Relaxed crystal structures

Ba2Ru2ZnSb4 (I4/mmm), relaxed in r2SCAN:
{"group": "I4/mmm", "cell": {"a": 4.839, "c": 24.6}, "sites": [["Ba", "4e", 0, 0, 0.3654], ["Ru", "4e", 0, 0, 0.2038], ["Zn", "2a", 0, 0, 0], ["Sb", "4d", 0, 0.5, 0.25], ["Sb", "4e", 0, 0, 0.1004]]}

Ba2Ru2ZnSb4 (P-4m2), relaxed in r2SCAN:
{"group": "P-4m2", "cell": {"a": 4.794, "c": 10.471}, "sites": [["Sb", "1a", 0, 0, 0], ["Sb", "1b", 0.5, 0.5, 0], ["Ru", "2g", 0, 0.5, 0.1128], ["Sb", "2g", 0, 0.5, 0.36], ["Ba", "2g", 0, 0.5, 0.7374], ["Zn", "1d", 0, 0, 0.5]]}

Ba2Ru2ZnSb4 (P4/nmm), relaxed in r2SCAN:
{"group": "P4/nmm", "origin": 2, "cell": {"a": 4.419, "c": 25.478}, "sites": [["Sb", "2a", 0.75, 0.25, 0], ["Ba", "2c", 0.25, 0.25, 0.1129], ["Sb", "2c", 0.25, 0.25, 0.8194], ["Ru", "4f", 0.75, 0.25, 0.2343], ["Sb", "2c", 0.25, 0.25, 0.286], ["Ba", "2c", 0.25, 0.25, 0.6407], ["Sb", "2c", 0.25, 0.25, 0.436], ["Zn", "2b", 0.75, 0.25, 0.5]]}

Ba2Ru2ZnSb4 (Cmcm), relaxed in r2SCAN:
{"group": "Cmcm", "cell": {"a": 4.8, "b": 40.316, "c": 4.813}, "sites": [["Sb", "4c", 0, 0.024, 0.25], ["Ru", "4c", 0, 0.0872, 0.25], ["Ba", "4c", 0, 0.4502, 0.25], ["Sb", "4c", 0, 0.6168, 0.25], ["Sb", "4c", 0, 0.8837, 0.25], ["Ru", "4c", 0, 0.3537, 0.25], ["Ba", "4c", 0, 0.1823, 0.25], ["Sb", "4c", 0, 0.2885, 0.25], ["Zn", "4c", 0, 0.75, 0.25]]}

Ba2Ru2ZnSb4 (P4/nmm), relaxed in r2SCAN:
{"group": "P4/nmm", "origin": 2, "cell": {"a": 4.635, "c": 22.317}, "sites": [["Zn", "2a", 0.75, 0.25, 0], ["Sb", "2c", 0.25, 0.25, 0.0733], ["Ru", "2c", 0.25, 0.25, 0.1922], ["Ba", "2c", 0.25, 0.25, 0.8751], ["Sb", "4f", 0.75, 0.25, 0.2493], ["Ba", "2c", 0.25, 0.25, 0.3715], ["Sb", "2c", 0.25, 0.25, 0.5561], ["Ru", "2b", 0.75, 0.25, 0.5]]}

Ba2Ru2ZnSb4 (P-1), relaxed in r2SCAN:
{"group": "P-1", "cell": {"a": 41.384, "b": 7.177, "c": 6.843, "alpha": 89.65, "beta": 90.46, "gamma": 89.04}, "sites": [["Ru", "2i", -0.0003, 0.1348, 0.2063], ["Ru", "2i", 0.001, 0.6161, 0.2057], ["Sb", "2i", 0.0292, 0.1217, 0.5804], ["Sb", "2i", 0.0292, 0.6235, 0.5661], ["Sb", "2i", 0.0445, 0.371, 0.0667], ["Sb", "2i", 0.0433, 0.8705, 0.0752], ["Ru", "2i", 0.0715, 0.1184, 0.2979], ["Ru", "2i", 0.0748, 0.6127, 0.2996], ["Ru", "2i", 0.0714, 0.3756, 0.709], ["Ru", "2i", 0.0746, 0.8579, 0.7132], ["Sb", "2i", 0.1044, 0.1149, 0.9261], ["Sb", "2i", 0.1036, 0.6108, 0.9429], ["Sb", "2i", 0.1169, 0.3552, 0.4403], ["Sb", "2i", 0.1154, 0.8655, 0.4224], ["Ru", "2i", 0.1435, 0.1117, 0.2167], ["Ru", "2i", 0.142, 0.3767, 0.7877], ["Ba", "2i", 0.1863, 0.559, 0.232], ["Ba", "2i", 0.1864, 0.9827, 0.7301], ["Sb", "2i", 0.2056, 0.0557, 0.2279], ["Sb", "2i", 0.2024, 0.4797, 0.7377], ["Zn", "2i", 0.241, 0.2725, -0.0131], ["Zn", "2i", 0.2399, 0.2718, 0.4869], ["Sb", "2i", 0.2776, 0.4785, 0.24], ["Sb", "2i", 0.2778, 0.0627, 0.7377], ["Ba", "2i", 0.2884, 0.9713, 0.2394], ["Ba", "2i", 0.2873, 0.5676, 0.7392], ["Ba", "2i", 0.3656, 0.0596, 0.7426], ["Ba", "2i", 0.3654, 0.4677, 0.244], ["Sb", "2i", 0.375, 0.5565, 0.7448], ["Sb", "2i", 0.3755, 0.9695, 0.2429], ["Zn", "2i", 0.4133, 0.7585, -0.0044], ["Zn", "2i", 0.4132, 0.7584, 0.4958], ["Sb", "2i", 0.4514, 0.9611, 0.7468], ["Sb", "2i", 0.4514, 0.5483, 0.2483], ["Ba", "2i", 0.4609, 0.4579, 0.7486], ["Ba", "2i", 0.461, 0.0498, 0.2475]]}

Ba2Ru2ZnSb4 (I4mm), relaxed in r2SCAN:
{"group": "I4mm", "cell": {"a": 4.457, "c": 49.591}, "sites": [["Sb", "4b", 0, 0.5, 0], ["Ba", "2a", 0, 0, 0.0564], ["Sb", "2a", 0, 0, 0.5901], ["Zn", "4b", 0, 0.5, 0.1223], ["Sb", "2a", 0, 0, 0.1549], ["Ba", "2a", 0, 0, 0.6928], ["Sb", "2a", 0, 0, 0.2305], ["Ru", "4b", 0, 0.5, 0.2566], ["Sb", "2a", 0, 0, 0.7827], ["Ba", "2a", 0, 0, 0.3188], ["Sb", "2a", 0, 0, 0.855], ["Ru", "4b", 0, 0.5, 0.381], ["Sb", "2a", 0, 0, 0.408], ["Ba", "2a", 0, 0, 0.9433]]}

Ba2Ru2ZnSb4 (P4mm), relaxed in r2SCAN:
{"group": "P4mm", "cell": {"a": 4.463, "c": 98.385}, "sites": [["Sb", "2c", 0.5, 0, 0], ["Ba", "1a", 0, 0, 0.0286], ["Sb", "1b", 0.5, 0.5, 0.0454], ["Zn", "2c", 0.5, 0, 0.0618], ["Sb", "1a", 0, 0, 0.0782], ["Ba", "1b", 0.5, 0.5, 0.0951], ["Sb", "2c", 0.5, 0, 0.1237], ["Ba", "1b", 0.5, 0.5, 0.1524], ["Sb", "1a", 0, 0, 0.1692], ["Zn", "2c", 0.5, 0, 0.1856], ["Sb", "1b", 0.5, 0.5, 0.202], ["Ba", "1a", 0, 0, 0.2189], ["Sb", "2c", 0.5, 0, 0.2475], ["Ba", "1a", 0, 0, 0.2761], ["Sb", "1b", 0.5, 0.5, 0.293], ["Zn", "2c", 0.5, 0, 0.3094], ["Sb", "1a", 0, 0, 0.3258], ["Ba", "1b", 0.5, 0.5, 0.3426], ["Sb", "2c", 0.5, 0, 0.3712], ["Ba", "1b", 0.5, 0.5, 0.3997], ["Sb", "1a", 0, 0, 0.4167], ["Zn", "2c", 0.5, 0, 0.4329], ["Sb", "1b", 0.5, 0.5, 0.4493], ["Ba", "1a", 0, 0, 0.4684], ["Sb", "1b", 0.5, 0.5, 0.4874], ["Ru", "2c", 0.5, 0, 0.5006], ["Sb", "1a", 0, 0, 0.5137], ["Ba", "1b", 0.5, 0.5, 0.5317], ["Sb", "1a", 0, 0, 0.55], ["Ru", "2c", 0.5, 0, 0.5631], ["Sb", "1b", 0.5, 0.5, 0.5763], ["Ba", "1a", 0, 0, 0.5946], ["Sb", "1b", 0.5, 0.5, 0.6128], ["Ru", "2c", 0.5, 0, 0.626], ["Sb", "1a", 0, 0, 0.6392], ["Ba", "1b", 0.5, 0.5, 0.6574], ["Sb", "1a", 0, 0, 0.6757], ["Ru", "2c", 0.5, 0, 0.6889], ["Sb", "1b", 0.5, 0.5, 0.702], ["Ba", "1a", 0, 0, 0.7203], ["Sb", "1b", 0.5, 0.5, 0.7385], ["Ru", "2c", 0.5, 0, 0.7516], ["Sb", "1a", 0, 0, 0.7648], ["Ba", "1b", 0.5, 0.5, 0.7831], ["Sb", "1a", 0, 0, 0.8014], ["Ru", "2c", 0.5, 0, 0.8146], ["Sb", "1b", 0.5, 0.5, 0.8277], ["Ba", "1a", 0, 0, 0.846], ["Sb", "1b", 0.5, 0.5, 0.8642], ["Ru", "2c", 0.5, 0, 0.8773], ["Sb", "1a", 0, 0, 0.8905], ["Ba", "1b", 0.5, 0.5, 0.9089], ["Sb", "1a", 0, 0, 0.927], ["Ru", "2c", 0.5, 0, 0.94], ["Sb", "1b", 0.5, 0.5, 0.9536], ["Ba", "1a", 0, 0, 0.9714]]}

Ba2Ru2ZnSb4 (P2/m), relaxed in r2SCAN:
{"group": "P2/m", "cell": {"a": 6.375, "b": 6.44, "c": 11.83, "beta": 92.32}, "sites": [["Ba", "2m", 0.2355, 0, 0.752], ["Ba", "2n", 0.2678, 0.5, 0.26], ["Ru", "2i", 0, 0.2495, 0], ["Ru", "2j", 0.5, 0.2507, 0], ["Zn", "2k", 0, 0.2294, 0.5], ["Sb", "2m", 0.2575, 0, 0.1076], ["Sb", "2m", 0.3191, 0, 0.4117], ["Sb", "2n", 0.2262, 0.5, 0.6285], ["Sb", "2n", 0.2402, 0.5, 0.8939]]}

Ba2Ru2ZnSb4 (P-421m), relaxed in r2SCAN:
{"group": "P-42_1m", "cell": {"a": 6.257, "c": 13.293}, "sites": [["Ru", "2a", 0, 0, 0], ["Ru", "2c", 0, 0.5, 0.0034], ["Zn", "2b", 0, 0, 0.5], ["Sb", "4e", 0.165, 0.665, 0.4031], ["Sb", "4e", 0.252, 0.752, 0.1003], ["Ba", "4e", 0.2456, 0.7456, 0.7695]]}

Ba2Ru2ZnSb4 (P-4m2), relaxed in r2SCAN:
{"group": "P-4m2", "cell": {"a": 4.561, "c": 11.591}, "sites": [["Ru", "1a", 0, 0, 0], ["Ru", "1b", 0.5, 0.5, 0], ["Sb", "2g", 0, 0.5, 0.1073], ["Sb", "2g", 0, 0.5, 0.3768], ["Ba", "2g", 0, 0.5, 0.7438], ["Zn", "1d", 0, 0, 0.5]]}

Ba2Ru2ZnSb4 (Pm), relaxed in r2SCAN:
{"group": "Pm", "cell": {"a": 4.492, "b": 4.468, "c": 97.851, "beta": 90}, "sites": [["Sb", "1a", 0.528, 0, 0], ["Sb", "1b", 0.9501, 0.5, 0], ["Ba", "1a", 0.0177, 0, 0.0287], ["Sb", "1b", 0.519, 0.5, 0.0455], ["Zn", "1a", 0.5218, 0, 0.0619], ["Zn", "1b", 0.0196, 0.5, 0.0619], ["Sb", "1a", 0.0224, 0, 0.0783], ["Ba", "1b", 0.5237, 0.5, 0.0951], ["Sb", "1a", 0.5909, 0, 0.1238], ["Sb", "1b", 1.0133, 0.5, 0.1238], ["Ba", "1b", 0.5238, 0.5, 0.1526], ["Sb", "1a", 0.0225, 0, 0.1694], ["Zn", "1a", 0.5219, 0, 0.1858], ["Zn", "1b", 0.0198, 0.5, 0.1858], ["Sb", "1b", 0.5192, 0.5, 0.2022], ["Ba", "1a", 0.0179, 0, 0.219], ["Sb", "1a", 0.5284, 0, 0.2477], ["Sb", "1b", 0.9508, 0.5, 0.2477], ["Ba", "1a", 0.018, 0, 0.2765], ["Sb", "1b", 0.5193, 0.5, 0.2933], ["Zn", "1a", 0.522, 0, 0.3097], ["Zn", "1b", 0.0198, 0.5, 0.3097], ["Sb", "1a", 0.0225, 0, 0.3261], ["Ba", "1b", 0.5238, 0.5, 0.3428], ["Sb", "1a", 0.5907, 0, 0.3716], ["Sb", "1b", 1.0133, 0.5, 0.3716], ["Ba", "1b", 0.5234, 0.5, 0.4003], ["Sb", "1a", 0.0221, 0, 0.4171], ["Zn", "1a", 0.5217, 0, 0.4333], ["Zn", "1b", 0.0201, 0.5, 0.4334], ["Sb", "1b", 0.5199, 0.5, 0.4497], ["Ba", "1a", 0.0199, 0, 0.4689], ["Sb", "1b", 0.5199, 0.5, 0.4879], ["Ru", "1a", 0.5198, 0, 0.5012], ["Ru", "1b", 0.0198, 0.5, 0.501], ["Sb", "1a", 0.0198, 0, 0.5142], ["Ba", "1b", 0.5198, 0.5, 0.5321], ["Sb", "1a", 0.0197, 0, 0.5504], ["Ru", "1a", 0.5197, 0, 0.5634], ["Ru", "1b", 0.0197, 0.5, 0.5636], ["Sb", "1b", 0.5197, 0.5, 0.5766], ["Ba", "1a", 0.0196, 0, 0.5949], ["Sb", "1b", 0.5194, 0.5, 0.6131], ["Ru", "1a", 0.5194, 0, 0.6264], ["Ru", "1b", 0.0194, 0.5, 0.6262], ["Sb", "1a", 0.0194, 0, 0.6394], ["Ba", "1b", 0.5192, 0.5, 0.6577], ["Sb", "1a", 0.019, 0, 0.676], ["Ru", "1a", 0.519, 0, 0.689], ["Ru", "1b", 0.019, 0.5, 0.6892], ["Sb", "1b", 0.519, 0.5, 0.7022], ["Ba", "1a", 0.0188, 0, 0.7205], ["Sb", "1b", 0.5186, 0.5, 0.7387], ["Ru", "1a", 0.5186, 0, 0.7519], ["Ru", "1b", 0.0186, 0.5, 0.7518], ["Sb", "1a", 0.0186, 0, 0.765], ["Ba", "1b", 0.5184, 0.5, 0.7833], ["Sb", "1a", 0.0182, 0, 0.8016], ["Ru", "1a", 0.5182, 0, 0.8147], ["Ru", "1b", 0.0182, 0.5, 0.8148], ["Sb", "1b", 0.5182, 0.5, 0.8279], ["Ba", "1a", 0.0181, 0, 0.8461], ["Sb", "1b", 0.5179, 0.5, 0.8642], ["Ru", "1a", 0.5179, 0, 0.8774], ["Ru", "1b", 0.0179, 0.5, 0.8773], ["Sb", "1a", 0.0179, 0, 0.8905], ["Ba", "1b", 0.5179, 0.5, 0.9088], ["Sb", "1a", 0.0179, 0, 0.9269], ["Ru", "1a", 0.5179, 0, 0.9399], ["Ru", "1b", 0.0179, 0.5, 0.94], ["Sb", "1b", 0.5179, 0.5, 0.9536], ["Ba", "1a", 0.0178, 0, 0.9712]]}

Ba2Ru2ZnSb4 (Cm), relaxed in r2SCAN:
{"group": "Cm", "cell": {"a": 49.515, "b": 4.462, "c": 4.484, "beta": 95.24}, "sites": [["Ba", "2a", 0, 0, 0], ["Ba", "2a", 0.1139, 0, 0.1148], ["Ba", "2a", 0.3635, 0, 0.3662], ["Ba", "2a", 0.7379, 0, 0.7399], ["Ru", "2a", 0.1761, 0, 0.6776], ["Ru", "2a", 0.2996, 0, 0.8023], ["Ru", "2a", 0.6759, 0, 0.1775], ["Ru", "2a", 0.7998, 0, 0.3025], ["Zn", "2a", 0.4343, 0, 0.9353], ["Zn", "2a", 0.9342, 0, 0.4365], ["Sb", "2a", 0.0568, 0, 0.567], ["Sb", "2a", 0.2019, 0, 0.2036], ["Sb", "2a", 0.2737, 0, 0.2762], ["Sb", "2a", 0.4665, 0, 0.4675], ["Sb", "2a", 0.5568, 0, -0.0068], ["Sb", "2a", 0.649, 0, 0.6504], ["Sb", "2a", 0.8259, 0, 0.8288], ["Sb", "2a", 0.9016, 0, 0.9038]]}
